Relaxed structures: CdOsF6

In CdOsF6, every F atom was replaced by H, Cl or Br. Each began in the structure of CdOsF6, and the atoms and the lattice relaxed within its symmetry.

CdOsF6 (R-3), spin-polarized, relaxed in PBEsol (Quantum ESPRESSO):
{"group": "R-3", "cell": {"a": 5.227, "c": 14.705}, "sites": [["Cd", "3a", 0, 0, 0], ["F", "18f", 0.0038, 0.3022, 0.5781], ["Os", "3b", 0, 0, 0.5]]}

CdOsH6 (R-3), unstable to distortion according to a learned potential, relaxed in PBEsol (Quantum ESPRESSO):
{"group": "R-3", "cell": {"a": 4.052, "c": 12.86}, "sites": [["Cd", "3a", 0, 0, 0], ["H", "18f", 0.0193, 0.7507, 0.2354], ["Os", "3b", 0, 0, 0.5]]}

CdOsCl6 (R-3), spin-polarized, relaxed in PBEsol (Quantum ESPRESSO):
{"group": "R-3", "cell": {"a": 6.097, "c": 16.697}, "sites": [["Cd", "3a", 0, 0, 0], ["Cl", "18f", 0.01, 0.3663, 0.0877], ["Os", "3b", 0, 0, 0.5]]}

CdOsBr6 (R-3), relaxed in PBEsol (Quantum ESPRESSO):
{"group": "R-3", "cell": {"a": 6.431, "c": 17.346}, "sites": [["Br", "18f", 0.0026, 0.6369, 0.0869], ["Cd", "3a", 0, 0, 0], ["Os", "3b", 0, 0, 0.5]]}
